Relaxed structures: P63/mmc MoSe2(0001) on P-3m1 Pd3P2S8(0001)

4 cells of MoSe2(0001) on 1 of Pd3P2S8(0001), with [1-210] along [11-20]; the film is strained by +3.7% and +3.7% in the plane and −1.9% along its normal. The learned potential PET-MAD placed the film on the substrate, for up to three pairs of terminations. DFT then relaxed up to 6 Å on each side of the interface, with the rest of the substrate held and the rest of the film rigid, and the same atoms of each slab alone.

The interface (16 Mo, 6 P, 9 Pd, 24 S and 32 Se atoms), relaxed in r2SCAN+rVV10:
87
Lattice="6.8632 0 0 -3.4316 5.9437 0 0 0 64" pbc="T T F"
S 3.428 1.979 7.626
P 3.432 1.985 9.524
S 1.843 1.07 10.591
S 5.018 1.069 10.594
S 3.434 3.817 10.591
Pd 3.429 0 11.947
Pd -1.714 2.975 11.95
Pd 1.711 2.977 11.945
S 0.001 2.13 13.298
S -1.588 4.881 13.303
S 1.585 4.881 13.298
P 0 3.963 14.361
S 3.432 1.981 14.885
S 0 3.963 16.267
P 3.432 1.981 16.791
S 1.845 1.066 17.845
S 5.018 1.066 17.845
S 3.432 3.813 17.845
Pd 3.432 0 19.206
Pd -1.716 2.972 19.206
Pd 1.716 2.972 19.206
S 0 2.131 20.568
S -1.586 4.878 20.568
S 1.586 4.878 20.568
P 0 3.963 21.622
S 3.432 1.981 22.146
S 0 3.963 23.528
P 3.432 1.981 24.052
S 1.841 1.063 25.105
S 5.018 1.059 25.108
S 3.427 3.815 25.108
Pd 1.708 2.971 26.465
Pd 5.145 2.97 26.463
Pd -0.005 5.937 26.464
S -0.006 2.127 27.823
S -1.591 4.874 27.823
S 1.576 4.873 27.829
P -0.011 3.955 28.9
S -0.022 3.95 30.793
Se -0.123 1.894 33.797
Se 3.307 1.9 33.787
Se -1.845 4.876 33.797
Se 1.601 4.877 33.8
Mo 1.593 2.891 35.408
Mo 5.023 2.891 35.407
Mo -0.123 5.864 35.408
Mo 3.309 5.864 35.419
Se -0.124 1.905 37.03
Se 3.308 1.901 37.025
Se -1.837 4.871 37.03
Se 1.59 4.872 37.03
Se 1.587 2.891 40.225
Se 5.019 2.891 40.225
Se -0.129 5.863 40.225
Se 3.303 5.863 40.225
Mo -0.129 1.901 41.848
Mo 3.303 1.901 41.848
Mo -1.845 4.873 41.848
Mo 1.587 4.873 41.848
Se 1.587 2.891 43.47
Se 5.019 2.891 43.47
Se -0.129 5.863 43.47
Se 3.303 5.863 43.47
Se -0.127 1.902 46.664
Se 3.305 1.902 46.664
Se -1.843 4.874 46.664
Se 1.589 4.874 46.664
Mo 1.589 2.893 48.286
Mo 5.021 2.893 48.286
Mo -0.127 5.865 48.286
Mo 3.305 5.865 48.286
Se -0.127 1.901 49.909
Se 3.305 1.901 49.909
Se -1.842 4.873 49.909
Se 1.589 4.873 49.909
Se 1.591 2.893 53.132
Se 5.022 2.893 53.132
Se -0.125 5.865 53.132
Se 3.306 5.865 53.132
Mo -0.126 1.904 54.744
Mo 3.306 1.904 54.744
Mo -1.842 4.876 54.744
Mo 1.59 4.876 54.744
Se 1.59 2.896 56.361
Se 5.022 2.896 56.361
Se -0.125 5.868 56.361
Se 3.306 5.868 56.361

The strained slab of P63/mmc MoSe2(0001) alone (16 Mo and 32 Se atoms), relaxed in r2SCAN+rVV10:
48
Lattice="6.8632 0 0 -3.4316 5.9437 0 0 0 35.84" pbc="T T F"
Se -0.146 1.903 6.629
Se 3.285 1.903 6.629
Se -1.862 4.875 6.629
Se 1.57 4.875 6.629
Mo 1.57 2.894 8.246
Mo 5.001 2.894 8.246
Mo -0.146 5.866 8.246
Mo 3.285 5.866 8.246
Se -0.146 1.903 9.864
Se 3.285 1.903 9.864
Se -1.862 4.875 9.864
Se 1.57 4.875 9.864
Se 1.565 2.894 13.076
Se 4.997 2.894 13.076
Se -0.15 5.866 13.076
Se 3.281 5.866 13.076
Mo -0.151 1.903 14.699
Mo 3.281 1.903 14.699
Mo -1.867 4.875 14.699
Mo 1.565 4.875 14.699
Se 1.565 2.893 16.321
Se 4.997 2.893 16.321
Se -0.15 5.865 16.321
Se 3.281 5.865 16.321
Se -0.148 1.904 19.515
Se 3.283 1.904 19.515
Se -1.864 4.876 19.515
Se 1.567 4.876 19.515
Mo 1.567 2.895 21.137
Mo 4.999 2.895 21.137
Mo -0.148 5.867 21.137
Mo 3.283 5.867 21.137
Se -0.148 1.903 22.76
Se 3.284 1.903 22.76
Se -1.864 4.875 22.76
Se 1.568 4.875 22.76
Se 1.569 2.895 25.983
Se 5.001 2.895 25.983
Se -0.147 5.867 25.983
Se 3.285 5.867 25.983
Mo -0.148 1.906 27.595
Mo 3.284 1.906 27.595
Mo -1.863 4.878 27.595
Mo 1.568 4.878 27.595
Se 1.569 2.898 29.212
Se 5 2.898 29.212
Se -0.147 5.87 29.212
Se 3.285 5.87 29.212
